Relaxed point defects in ScSb3Te6 (R-3m)

Each is one defect in a periodic cell, named by the atoms that it adds and removes. Nearby atoms may have rearranged, and its site needn't be the most stable one. Unless it was free, the lattice is the bulk crystal's, which may come from another functional.

Pb in place of one Sb atom (PbSb35Sc12Te72, charge -1), relaxed in r2SCAN+rVV10:
120
Lattice="-4.2428 -12.2478 10.3865 -12.7283 2.4496 10.3865 -12.7283 -2.4496 -10.3865" pbc="T T T"
Te -14.968 -3.743 -6.799
Te -12.604 -2.519 -3.846
Te -17.095 -2.67 -3.674
Te -14.966 -6.052 -3.609
Te -10.472 -6.077 -3.593
Te -8.464 -2.593 -3.593
Sb -14.84 -8.557 -2.053
Sb -12.711 -4.888 -2.087
Sb -19.082 -1.257 -2.112
Sb -10.615 -1.255 -2.108
Pb -14.854 -1.225 -2.093
Sb -6.371 -1.222 -2.032
Sc -16.991 -4.889 -1.816
Sc -8.499 -4.911 -1.77
Te -14.853 -11.02 -0.008
Te -16.972 -7.352 -0.012
Te -12.737 -7.349 0.001
Te -19.088 -3.671 -0.031
Te -14.856 -3.72 0.014
Te -10.615 -3.68 -0.02
Te -6.363 -3.677 -0.01
Te -4.239 -0.002 -0.001
Sc -21.191 -2.434 1.738
Sc -12.73 -2.435 1.736
Sc -16.962 -9.782 1.771
Sc -4.234 -2.439 1.763
Sb -19.082 -13.466 2.04
Sb -14.834 -13.464 2.045
Sb -21.209 -9.792 2.032
Sb -12.732 -9.791 2.025
Sb -23.317 -6.126 2.021
Sb -19.086 -6.123 2.03
Sb -14.854 -6.141 2.026
Sb -10.625 -6.127 2.042
Sb -6.359 -6.129 2.027
Sb -25.452 -2.429 2.024
Sb -16.964 -2.438 2.006
Sb -8.489 -2.437 2.008
Te -23.192 -1.305 3.549
Te -16.976 -12.11 3.582
Te -14.978 -8.658 3.59
Te -23.447 -8.631 3.579
Te -18.979 -8.621 3.57
Te -10.492 -8.642 3.578
Te -21.206 -4.755 3.558
Te -12.738 -4.758 3.563
Te -4.245 -4.762 3.574
Te -19.211 -1.296 3.567
Te -14.732 -1.294 3.565
Te -10.73 -1.297 3.562
Te -6.266 -1.307 3.568
Te -25.449 -4.897 3.749
Te -16.982 -4.909 3.749
Te -8.494 -4.9 3.748
Te -21.213 -12.246 3.763
Te -12.755 -12.246 3.764
Te -12.734 -7.352 6.62
Te -21.22 -7.321 6.623
Te -4.234 -7.347 6.621
Te -16.968 0.003 6.623
Te -8.507 0.001 6.614
Te -18.959 -10.798 6.733
Te -14.98 -10.957 6.794
Te -10.496 -10.96 6.799
Te -6.484 -10.952 6.798
Te -23.444 -10.949 6.785
Te -25.449 -7.48 6.804
Te -16.952 -7.456 6.797
Te -8.492 -7.491 6.798
Te -19.217 -3.605 6.796
Te -14.729 -3.604 6.797
Te -10.731 -3.609 6.794
Te -6.261 -3.64 6.788
Te -12.724 -0.129 6.796
Sb -21.185 -9.796 8.303
Sb -19.084 -6.117 8.329
Sb -14.856 -6.113 8.346
Sb -10.611 -6.127 8.328
Sb -6.377 -6.13 8.339
Sb -16.976 -2.459 8.347
Sb -8.491 -2.471 8.346
Sb -14.842 1.231 8.335
Sb -12.745 -9.818 8.354
Sb -4.241 -9.806 8.351
Sb -23.346 -6.122 8.364
Sb -10.614 1.234 8.35
Sc -25.459 -9.808 8.612
Sc -17.001 -9.797 8.595
Sc -8.497 -9.813 8.616
Sc -12.733 -2.449 8.612
Te -25.457 -12.237 10.376
Te -21.245 -12.229 10.428
Te -16.936 -12.216 10.409
Te -12.725 -12.245 10.388
Te -4.247 -12.243 10.381
Te -23.342 -8.575 10.391
Te -19.092 -8.567 10.385
Te -14.845 -8.567 10.39
Te -10.607 -8.578 10.379
Te -6.365 -8.584 10.389
Te -21.212 -4.901 10.385
Te -16.968 -4.895 10.384
Te -12.721 -4.891 10.387
Te -8.486 -4.904 10.371
Te -14.854 -1.225 10.378
Te -10.606 -1.223 10.371
Sc -21.211 -7.349 12.152
Sc -12.713 -7.344 12.151
Sb -23.326 -11.026 12.405
Sb -19.105 -11.029 12.414
Sb -14.839 -11.016 12.412
Sb -10.622 -11.027 12.433
Sb -16.966 -7.346 12.414
Sb -14.847 -3.678 12.434
Te -21.223 -9.664 13.965
Te -12.708 -9.651 13.975
Te -19.212 -6.192 13.963
Te -14.724 -6.195 13.966
Te -16.967 -9.795 14.14
Te -14.729 -8.503 17.182

Pb in place of one Sb atom (PbSb17Sc6Te36, charge -1), relaxed in HSE06:
60
Lattice="-4.2428 -2.4496 -10.3865 8.4855 4.8991 -10.3865 12.7283 -7.3487 0" pbc="T T T"
Te 16.97 -4.896 -20.763
Sc 8.49 0.009 -19.016
Sb 14.852 -3.684 -18.743
Te 8.505 -2.307 -17.228
Te 2.016 1.143 -17.197
Te 6.472 1.183 -17.243
Te 12.717 -2.461 -17.092
Te 8.662 -4.981 -14.16
Te 16.973 -4.865 -14.065
Te 6.488 -0.968 -14.044
Te 12.748 -5.04 -13.908
Te 2.022 -1.173 -13.919
Te 10.489 -1.173 -13.928
Te 14.934 -1.205 -13.943
Te 8.502 2.357 -13.903
Sb 8.514 -7.338 -12.453
Pb 6.362 -3.665 -12.459
Sb 4.279 0.012 -12.464
Sb 2.146 -3.7 -12.423
Sb 10.621 -3.696 -12.425
Sb 14.835 -3.674 -12.392
Sb 19.119 -3.633 -12.374
Sb 12.712 -0.028 -12.399
Sc 8.457 -0.002 -12.161
Sc 0.008 -0.017 -12.127
Te 6.359 -6.178 -10.359
Te 10.612 -6.123 -10.394
Te 0.003 -2.442 -10.366
Te 8.532 -2.417 -10.351
Te 12.726 -2.448 -10.373
Te 16.973 -2.448 -10.377
Te 2.119 1.213 -10.376
Te 6.37 1.228 -10.393
Te 10.609 1.221 -10.376
Te 14.836 1.222 -10.387
Te 4.2 -2.426 -10.338
Sc 8.48 -4.888 -8.655
Sc 4.257 2.452 -8.644
Sb 4.246 -4.885 -8.383
Sb 12.731 -4.904 -8.355
Sb -2.13 -1.235 -8.389
Sb 2.133 -1.236 -8.366
Sb 6.346 -1.246 -8.399
Sb 10.62 -1.22 -8.352
Sb 14.823 -1.238 -8.39
Sb 8.485 2.462 -8.356
Te 8.481 -7.208 -6.87
Te 6.465 -3.742 -6.871
Te 14.975 -3.743 -6.875
Te 4.248 0.129 -6.866
Te 2.013 -3.733 -6.821
Te 10.491 -3.735 -6.825
Te 12.697 -7.344 -6.686
Te 8.48 -0.003 -6.7
Te 4.23 -2.449 -3.678
Te 8.322 -2.684 -3.606
Te 2.245 1.264 -3.565
Te 10.492 -6.047 -3.536
Sb 2.116 -1.216 -2.008
Sc 8.456 -4.89 -1.769

Pb in place of one Sb atom (PbSb17Sc6Te36, atomic moments summing to 0.6 μB), relaxed in HSE06:
60
Lattice="-4.2428 -2.4496 -10.3865 8.4855 4.8991 -10.3865 12.7283 -7.3487 0" pbc="T T T"
Sc 8.489 0.01 -19.009
Sb 14.839 -3.688 -18.748
Te 8.488 -2.317 -17.214
Te 2.017 1.144 -17.195
Te 6.456 1.18 -17.23
Te 12.699 -2.459 -17.104
Te 8.654 -4.985 -14.162
Te 16.959 -4.854 -14.079
Te 6.493 -0.967 -14.035
Te 12.737 -5.035 -13.916
Te 2.027 -1.173 -13.938
Te 10.502 -1.18 -13.915
Te 14.936 -1.201 -13.939
Te 8.511 2.354 -13.896
Sb 8.518 -7.352 -12.456
Pb 6.373 -3.659 -12.479
Sb 4.27 0.037 -12.477
Sb 2.162 -3.684 -12.433
Sb 10.624 -3.698 -12.426
Sb 14.832 -3.67 -12.395
Sb 19.119 -3.635 -12.381
Sb 12.722 -0.027 -12.38
Sc 0.012 -0.018 -12.126
Sc 8.47 0.007 -12.143
Te 8.484 -9.795 -10.383
Te 6.355 -6.178 -10.371
Te 10.617 -6.13 -10.393
Te 12.704 -2.458 -10.38
Te 0.02 -2.447 -10.369
Te 8.53 -2.42 -10.355
Te 16.955 -2.447 -10.376
Te 2.119 1.213 -10.377
Te 6.365 1.234 -10.393
Te 10.613 1.225 -10.368
Te 14.835 1.221 -10.389
Te 4.223 -2.419 -10.339
Sc 8.471 -4.9 -8.672
Sc 4.25 2.45 -8.643
Sb 4.237 -4.885 -8.405
Sb -2.13 -1.232 -8.378
Sb 2.133 -1.242 -8.362
Sb 6.345 -1.238 -8.399
Sb 14.812 -1.249 -8.376
Sb 8.479 2.471 -8.353
Sb 12.733 -4.922 -8.335
Sb 10.613 -1.223 -8.343
Te 8.476 -7.213 -6.875
Te 6.451 -3.734 -6.887
Te 14.965 -3.742 -6.853
Te 4.256 0.124 -6.858
Te 2.019 -3.734 -6.823
Te 10.48 -3.742 -6.829
Te 12.704 -7.36 -6.674
Te 8.481 0.007 -6.696
Te 4.253 -2.45 -3.664
Te 8.349 -2.668 -3.614
Te 2.243 1.265 -3.567
Te 10.51 -6.048 -3.546
Sb 2.13 -1.213 -2.003
Sc 8.46 -4.893 -1.772
